Relaxed structures from a DFT study of the reaction O-HfCl(OH)2* + H2O → O-Hf(OH)3* + HCl (co-reactant's ligand exchange; following O-H* + HfCl4 → O-HfCl3* + HCl and then O-HfCl3* + H2O → O-HfCl2(OH)* + HCl and then O-HfCl2(OH)* + H2O → O-HfCl(OH)2* + HCl; the grafted Hf is bonded to one O and one OH of the surface) on α-cristobalite SiO2(101) with 4.9 single silanols per nm²

They can include metastable forms and reference structures, such as a clean host or a free molecule. Learned potentials proposed many of the starting structures, and made any amorphous part.

A slab (ClH19HfO67Si32), relaxed in r2SCAN+rVV10 with the first 40 atoms held:
120
Lattice="12.8567 0 0 -2.0524 12.6918 0 0 0 25" pbc="T T F"
H 7.08 2.814 6
H 3.353 5.987 6
H -0.375 9.16 6
H 8.755 12.333 6
H 1.73 0.184 6.474
H 10.859 3.357 6.474
H 7.132 6.53 6.474
H 3.405 9.703 6.474
O 5.86 1.102 7.332
O 2.133 4.275 7.332
O 11.262 7.448 7.332
O 7.535 10.621 7.332
Si 6.589 2.542 7.355
Si 2.862 5.715 7.355
Si -0.866 8.888 7.355
Si 8.264 12.061 7.355
Si 2.254 0.294 7.843
O 9.266 0.518 7.774
Si 11.383 3.467 7.843
O 5.539 3.691 7.774
Si 7.656 6.64 7.843
O 1.812 6.864 7.774
Si 3.929 9.813 7.843
O 10.942 10.037 7.774
O 0 2.816 7.898
O 9.129 5.989 7.898
O 5.402 9.162 7.898
O 1.675 12.335 7.898
Si 5.232 0.017 8.345
O 2.383 1.84 8.29
Si 1.505 3.19 8.345
O 11.512 5.013 8.29
Si 10.634 6.363 8.345
O 7.785 8.186 8.29
Si 6.907 9.536 8.345
O 4.058 11.358 8.29
O 7.806 2.577 8.414
O 4.078 5.75 8.414
O 0.351 8.923 8.414
O 9.48 12.096 8.414
Si 1.648 8.063 8.849
Si 9.108 1.72 8.851
O 10.407 2.676 8.865
Si 5.377 4.893 8.854
O 6.68 5.847 8.863
O 2.951 9.02 8.865
Si 10.781 11.238 8.851
O -0.774 12.195 8.863
O 5.239 0.662 9.827
O 1.537 3.843 9.816
O 10.637 7.005 9.827
O 6.937 10.161 9.833
O 1.435 7.463 10.331
O 10.596 10.664 10.347
O 8.937 1.138 10.352
O 5.183 4.323 10.353
O 0.086 2.184 11.228
Si 4.573 0.429 11.275
Si 0.87 3.601 11.258
O 9.201 5.372 11.29
Si 9.992 6.785 11.288
O 5.478 8.509 11.27
Si 6.292 9.902 11.283
O 1.752 11.699 11.26
O -0.153 4.805 11.589
O 8.989 8.002 11.638
O 5.277 11.127 11.616
O 3.582 1.638 11.65
Si 9.44 1.373 11.875
Si 5.675 4.534 11.883
Si 1.941 7.669 11.854
Si -1.757 10.884 11.872
O 10.903 0.758 12.143
O 7.14 3.894 12.102
O 3.408 7.035 12.062
O -0.297 10.238 12.099
O 9.532 2.936 12.241
O 2.082 9.238 12.203
O -1.614 12.454 12.224
O 5.806 6.096 12.266
O 5.773 0.433 12.377
Si 12.458 1.133 12.368
O 2.025 3.623 12.385
Si 8.673 4.3 12.389
O 11.174 6.794 12.392
Si 4.936 7.452 12.388
O 7.436 9.941 12.42
Si 1.248 10.614 12.363
Si -0.374 5.918 12.748
Si 5.058 12.302 12.686
O 8.381 0.583 12.831
Si 3.345 2.779 12.79
O 4.632 3.76 12.847
O 0.903 6.91 12.837
Si 8.795 9.127 12.796
O 10.04 10.152 12.84
O -0.161 1.805 13.833
O 1.555 11.224 13.822
O 8.81 4.91 13.885
O 5.181 8.073 13.855
H 0.743 1.755 14.178
O 2.991 2.134 14.226
H 9.7 5.105 14.202
O -0.701 5.188 14.164
O 4.737 11.575 14.162
H -0.377 4.289 14.284
O 8.675 8.479 14.271
H 7.969 7.841 14.41
H 4.511 8.584 14.369
H 5.287 10.804 14.36
H 3.683 1.615 14.696
O 4.964 0.697 15.405
O 3.59 9.549 15.411
Hf 2.738 11.41 15.351
H 5.711 1.293 15.483
H 3.044 8.874 15.828
Cl 1.208 11.032 17.125
O 4.364 11.593 17.059
H 4.551 10.691 17.345
H 4.053 12.071 17.835

A slab (ClH19HfO67Si32), relaxed in r2SCAN+rVV10 with the first 40 atoms held:
120
Lattice="12.8567 0 0 -2.0524 12.6918 0 0 0 25" pbc="T T F"
H 7.08 2.814 6
H 3.353 5.987 6
H -0.375 9.16 6
H 8.755 12.333 6
H 1.73 0.184 6.474
H 10.859 3.357 6.474
H 7.132 6.53 6.474
H 3.405 9.703 6.474
O 5.86 1.102 7.332
O 2.133 4.275 7.332
O 11.262 7.448 7.332
O 7.535 10.621 7.332
Si 6.589 2.542 7.355
Si 2.862 5.715 7.355
Si -0.866 8.888 7.355
Si 8.264 12.061 7.355
Si 2.254 0.294 7.843
O 9.266 0.518 7.774
Si 11.383 3.467 7.843
O 5.539 3.691 7.774
Si 7.656 6.64 7.843
O 1.812 6.864 7.774
Si 3.929 9.813 7.843
O 10.942 10.037 7.774
O 0 2.816 7.898
O 9.129 5.989 7.898
O 5.402 9.162 7.898
O 1.675 12.335 7.898
Si 5.232 0.017 8.345
O 2.383 1.84 8.29
Si 1.505 3.19 8.345
O 11.512 5.013 8.29
Si 10.634 6.363 8.345
O 7.785 8.186 8.29
Si 6.907 9.536 8.345
O 4.058 11.358 8.29
O 7.806 2.577 8.414
O 4.078 5.75 8.414
O 0.351 8.923 8.414
O 9.48 12.096 8.414
Si 9.108 1.72 8.85
Si 1.649 8.062 8.849
O 10.407 2.677 8.865
Si 5.376 4.892 8.853
O 6.68 5.847 8.863
O 2.951 9.021 8.864
Si 10.781 11.238 8.852
O -0.775 12.195 8.863
O 5.239 0.663 9.827
O 1.534 3.845 9.816
O 10.632 7.007 9.826
O 6.932 10.167 9.83
O 5.181 4.315 10.349
O 1.446 7.459 10.332
O 10.601 10.661 10.348
O 8.94 1.137 10.351
O 0.083 2.196 11.237
Si 4.57 0.442 11.275
Si 0.868 3.613 11.26
O 9.195 5.389 11.303
Si 9.989 6.8 11.291
O 5.471 8.527 11.281
Si 6.286 9.92 11.282
O 1.745 11.715 11.27
O 3.582 1.656 11.644
O -0.151 4.82 11.59
O 8.99 8.021 11.638
O 5.274 11.148 11.612
Si 9.445 1.383 11.871
Si 5.679 4.533 11.876
Si 1.949 7.676 11.855
Si -1.754 10.888 11.873
O 10.905 0.763 12.145
O 7.141 3.887 12.093
O 3.415 7.044 12.079
O -0.295 10.243 12.112
O 9.542 2.948 12.225
O 5.816 6.098 12.24
O 2.089 9.248 12.189
O -1.612 12.46 12.214
O 5.769 0.45 12.378
Si 12.46 1.137 12.372
O 2.025 3.638 12.386
Si 8.672 4.303 12.389
O 11.174 6.812 12.39
Si 4.949 7.452 12.389
O 7.434 9.967 12.415
Si 1.253 10.62 12.368
Si -0.374 5.936 12.747
Si 5.059 12.325 12.683
O 8.381 0.604 12.83
Si 3.345 2.792 12.788
O 4.633 3.772 12.848
O 0.906 6.925 12.837
Si 8.788 9.145 12.796
O 10.042 10.159 12.845
O -0.156 1.795 13.841
O 1.571 11.213 13.831
O 8.793 4.892 13.893
O 5.221 8.042 13.867
H 0.75 1.751 14.181
O 2.989 2.141 14.22
H 9.673 5.121 14.214
O -0.705 5.214 14.166
O 4.745 11.603 14.163
H -0.354 4.329 14.309
O 8.636 8.5 14.269
H 7.848 7.968 14.424
H 4.573 8.586 14.374
H 5.31 10.846 14.374
H 3.677 1.618 14.691
O 4.95 0.702 15.411
O 3.663 9.574 15.421
Hf 2.761 11.412 15.353
H 5.691 1.305 15.497
H 3.15 8.893 15.868
Cl 1.246 10.993 17.133
O 4.383 11.65 17.064
H 4.599 10.758 17.363
H 4.053 12.127 17.834
